Relaxed surfaces of PrOs4B4 (P42/n)

Miller indices refer to the conventional cell with roughly a = 7.6 Å, c = 4.0 Å. A slab's termination, or an adsorbate's site, needn't be the most stable one. Unless it was free, the lattice is the bulk crystal's, which may come from another functional.

A (110) slab (32 B, 32 Os and 8 Pr atoms), relaxed in r2SCAN:
72
Lattice="7.973 0 0 0 10.7665 0 0 0 26.3265" pbc="T T F"
Pr 2.675 0.058 8.004
Pr 1.312 5.441 8.004
B 2.512 2.749 8.57
B 1.475 8.132 8.57
B 6.513 2.626 8.726
B 5.447 8.009 8.726
Os 0.564 2.475 9.202
Os 4.482 2.493 9.183
Os 3.422 7.858 9.202
Os 7.477 7.876 9.183
B 0.554 0.556 10.034
B 3.432 5.939 10.034
B 4.515 0.644 10.193
B 7.445 6.028 10.193
Os 2.532 4.011 10.332
Os 6.54 4.074 10.302
Os 1.455 9.395 10.332
Os 5.42 9.457 10.302
Os 6.534 1.278 10.612
B 4.546 4.665 10.589
Os 5.426 6.662 10.612
B 7.414 10.048 10.589
Os 2.522 1.331 10.747
B 0.563 4.732 10.737
Os 1.464 6.715 10.747
B 3.423 10.115 10.737
Os 4.538 2.858 11.809
Os 7.422 8.242 11.809
Os 0.535 2.902 11.856
Os 3.451 8.285 11.856
B 6.524 2.333 12.487
B 5.435 7.716 12.487
B 2.541 2.399 12.574
B 1.445 7.782 12.574
Pr 3.142 5.369 13.118
Pr 0.845 10.752 13.118
Pr 4.831 0.014 13.208
Pr 7.128 5.397 13.208
B 5.432 2.985 13.752
B 1.449 3.05 13.84
B 2.538 8.433 13.84
B 6.528 8.368 13.752
Os 3.435 2.525 14.518
Os 7.438 2.481 14.471
Os 0.551 7.908 14.518
Os 4.522 7.865 14.471
B 7.41 0.652 15.589
Os 5.451 4.052 15.579
B 4.55 6.035 15.589
Os 6.509 9.435 15.579
B 3.427 0.719 15.737
Os 1.44 4.105 15.714
B 0.559 6.102 15.737
Os 2.547 9.488 15.714
Os 1.433 1.309 16.024
Os 5.441 1.372 15.995
Os 2.553 6.693 16.024
Os 6.518 6.755 15.995
B 3.458 4.739 16.134
B 0.528 10.122 16.134
B 7.419 4.827 16.293
B 4.541 10.21 16.293
Os 3.491 2.89 17.143
Os 7.409 2.908 17.125
Os 0.496 8.273 17.143
Os 4.551 8.291 17.125
B 1.46 2.757 17.6
B 2.526 8.141 17.6
B 5.461 2.634 17.757
B 6.498 8.017 17.757
Pr 5.298 5.325 18.322
Pr 6.661 10.709 18.322

A (110) slab (16 B, 16 Os and 4 Pr atoms), relaxed in r2SCAN with the first 12 atoms held:
36
Lattice="3.9865 0 0 0 10.7665 0 0 0 25.6971" pbc="T T F"
B 0.561 4.754 10.763
B 3.426 10.137 10.763
Os 0.556 2.906 11.825
Os 3.43 8.289 11.825
B 2.554 2.401 12.534
B 1.433 7.784 12.534
Pr 0.997 0 13.163
Pr 2.99 5.383 13.163
B 1.433 2.983 13.793
B 2.554 8.366 13.793
Os 3.43 2.477 14.502
Os 0.556 7.861 14.502
Pr 2.734 0.069 7.99
Pr 1.252 5.452 7.99
B 2.543 2.783 8.554
B 1.444 8.166 8.554
Os 0.558 2.488 9.121
Os 3.428 7.872 9.121
B 0.562 0.636 10.148
B 3.424 6.019 10.148
Os 2.557 4.049 10.28
Os 1.43 9.433 10.28
Os 2.554 1.351 10.681
Os 1.432 6.735 10.681
B 3.428 0.642 15.747
Os 1.46 4.029 15.692
B 0.558 6.026 15.747
Os 2.527 9.412 15.692
Os 1.445 1.244 15.958
Os 2.541 6.628 15.958
B 3.45 4.675 16.109
B 0.537 10.058 16.109
Os 3.463 2.76 17.089
Os 0.524 8.143 17.089
B 1.468 2.639 17.536
B 2.518 8.022 17.536

A (100) slab (16 B, 16 Os and 4 Pr atoms), relaxed in r2SCAN:
36
Lattice="3.9865 0 0 0 7.6131 0 0 0 30.3077" pbc="T T F"
B 3.465 0.586 8.12
B 1.461 3.17 8.228
Os 3.453 2.668 8.449
Os 1.464 0.802 8.672
Pr 3.324 5.693 9.326
Os 1.449 2.991 10.32
Os 3.453 1.081 10.547
B 1.451 0.128 10.642
B 3.434 3.156 11.091
B 0.556 4.44 11.638
B 2.552 7.349 11.993
Os 0.556 6.515 12.143
Os 2.548 4.614 12.433
Pr 1.002 1.889 13.264
Os 2.549 6.821 14.055
Os 0.556 4.902 14.358
B 2.551 4.052 14.498
B 0.561 6.959 14.915
B 3.426 0.654 15.392
B 1.435 3.561 15.81
Os 3.431 2.711 15.949
Os 1.437 0.792 16.253
Pr 2.985 5.724 17.044
Os 1.439 2.999 17.875
Os 3.431 1.098 18.164
B 1.434 0.264 18.315
B 3.431 3.173 18.67
B 0.553 4.457 19.217
B 2.536 7.485 19.665
Os 0.533 6.533 19.761
Os 2.537 4.622 19.988
Pr 0.663 1.92 20.982
Os 2.523 6.811 21.636
Os 0.533 4.945 21.859
B 2.526 4.443 22.08
B 0.522 7.027 22.188

A (130) slab (40 B, 40 Os and 10 Pr atoms), relaxed in r2SCAN:
90
Lattice="3.9865 0 0 0 24.0747 0 0 0 26.7318" pbc="T T F"
B 3.436 7.6 8.116
B 2.476 11.433 8.118
B 0.551 19.637 8.116
B 1.511 23.471 8.118
Os 3.508 0.004 8.376
Os 0.478 12.042 8.376
Os 1.497 1.751 8.644
Pr 2.938 4.833 8.576
Os 2.49 13.788 8.644
Pr 1.049 16.87 8.576
Os 1.438 7.693 8.686
Os 2.549 19.731 8.686
B 1.433 10.243 8.878
B 2.554 22.28 8.878
Os 3.427 9.6 8.963
Os 0.56 21.638 8.963
B 3.486 1.811 9.428
B 0.5 13.848 9.428
B 0.614 3.024 10.053
B 3.372 15.061 10.053
B 1.43 6.457 10.38
B 2.556 18.495 10.38
Os 3.427 7.308 10.543
Os 0.559 19.345 10.543
Os 1.445 9.193 10.87
Os 2.542 21.231 10.87
Os 2.573 2.835 11.036
Pr 2.863 11.99 11.044
Os 1.413 14.872 11.036
Pr 1.123 24.027 11.044
Os 0.56 4.714 11.311
Os 3.427 16.752 11.311
B 2.551 5.574 11.466
B 1.436 17.611 11.466
B 3.435 9.077 11.725
B 0.551 21.115 11.725
B 0.572 10.16 12.603
B 3.415 22.197 12.603
B 2.568 1.639 12.823
B 1.419 13.676 12.823
Os 0.579 2.508 12.937
Os 3.408 14.545 12.937
Os 2.565 4.427 13.253
Os 1.422 16.464 13.253
Pr 1.023 7.222 13.366
Pr 2.963 19.26 13.366
Os 2.565 10.018 13.479
Os 1.422 22.055 13.479
Os 0.579 11.937 13.795
Os 3.408 23.974 13.795
B 1.419 0.769 13.909
B 2.568 12.806 13.909
B 0.572 4.285 14.129
B 3.415 16.322 14.129
B 3.435 5.367 15.007
B 0.551 17.405 15.007
B 2.551 8.871 15.266
B 1.436 20.909 15.266
Os 0.56 9.731 15.421
Os 3.427 21.768 15.421
Pr 2.863 2.455 15.688
Os 2.573 11.61 15.696
Pr 1.123 14.493 15.688
Os 1.413 23.647 15.696
Os 1.445 5.251 15.862
Os 2.542 17.289 15.862
Os 3.427 7.137 16.188
Os 0.559 19.174 16.188
B 1.43 7.987 16.352
B 2.556 20.025 16.352
B 0.614 11.421 16.678
B 3.372 23.458 16.678
B 0.5 0.596 17.304
B 3.486 12.634 17.304
Os 3.427 4.844 17.769
Os 0.56 16.882 17.769
B 1.433 4.202 17.854
B 2.554 16.24 17.854
Os 1.438 6.752 18.046
Os 2.549 18.789 18.046
Os 2.49 0.656 18.088
Os 1.497 12.694 18.088
Pr 2.938 9.612 18.156
Pr 1.049 21.649 18.156
Os 0.478 2.403 18.355
Os 3.508 14.441 18.355
B 2.476 3.012 18.614
B 3.436 6.845 18.616
B 1.511 15.049 18.614
B 0.551 18.882 18.616

A (310) slab (40 B, 40 Os and 10 Pr atoms), relaxed in r2SCAN:
90
Lattice="3.9865 0 0 0 24.0747 0 0 0 26.7704" pbc="T T F"
Os 2.496 8.402 8.144
Os 1.49 20.44 8.144
B 2.517 0.861 8.161
B 1.47 12.898 8.161
Os 0.525 0.456 8.528
B 0.515 8.974 8.511
Os 3.462 12.494 8.528
B 3.471 21.011 8.511
B 3.418 10.317 8.568
B 0.568 22.355 8.568
Pr 1.263 3.593 8.722
Pr 2.724 15.63 8.722
Os 0.511 6.858 8.86
Os 3.475 18.895 8.86
B 2.513 6.233 9.021
B 1.474 18.271 9.021
Os 1.453 10.729 9.252
Os 2.534 22.767 9.252
Os 2.547 1.272 10.251
Os 1.439 13.31 10.251
B 1.427 5.947 10.474
B 2.56 17.984 10.474
Os 3.41 5.186 10.829
Os 0.576 17.223 10.829
B 0.553 1.696 10.948
B 3.433 13.733 10.948
B 3.416 3.083 10.984
Os 3.434 11.588 11.018
B 0.57 15.121 10.984
Os 0.552 23.626 11.018
Pr 2.945 8.421 11.074
Pr 1.041 20.458 11.074
B 1.433 10.878 11.435
B 2.554 22.915 11.435
Os 1.423 3.495 11.784
Os 2.564 15.533 11.784
Os 1.424 6.1 12.591
Os 2.562 18.137 12.591
B 2.555 10.852 12.846
B 1.432 22.889 12.846
Os 0.573 10.062 13.286
Os 3.413 22.1 13.286
Pr 3.078 1.204 13.385
B 3.419 6.52 13.369
B 0.567 7.924 13.402
Pr 0.908 13.241 13.385
B 0.567 18.558 13.369
B 3.419 19.962 13.402
Os 3.413 4.382 13.484
Os 0.573 16.42 13.484
B 1.432 3.593 13.925
B 2.555 15.63 13.925
Os 2.562 8.345 14.18
Os 1.424 20.383 14.18
Os 2.564 10.95 14.986
Os 1.423 22.987 14.986
B 2.554 3.567 15.335
B 1.433 15.604 15.335
Pr 1.041 6.024 15.696
Pr 2.945 18.062 15.696
B 0.553 0.712 15.822
Os 0.552 2.856 15.753
B 0.57 11.362 15.786
B 3.433 12.749 15.822
Os 3.434 14.894 15.753
B 3.416 23.399 15.786
Os 0.576 9.259 15.942
Os 3.41 21.297 15.942
B 2.56 8.498 16.296
B 1.427 20.535 16.296
Os 2.547 1.135 16.519
Os 1.439 13.172 16.519
Os 2.534 3.715 17.518
Os 1.453 15.753 17.518
B 1.474 8.212 17.749
B 2.513 20.249 17.749
Os 3.475 7.587 17.91
Os 0.511 19.624 17.91
Pr 2.724 10.852 18.049
Pr 1.263 22.889 18.049
Os 0.525 1.951 18.242
B 0.568 4.128 18.203
Os 3.462 13.988 18.242
B 3.418 16.165 18.203
B 3.471 5.471 18.26
B 0.515 17.508 18.26
B 2.517 1.547 18.609
Os 1.49 6.042 18.626
B 1.47 13.584 18.609
Os 2.496 18.08 18.626
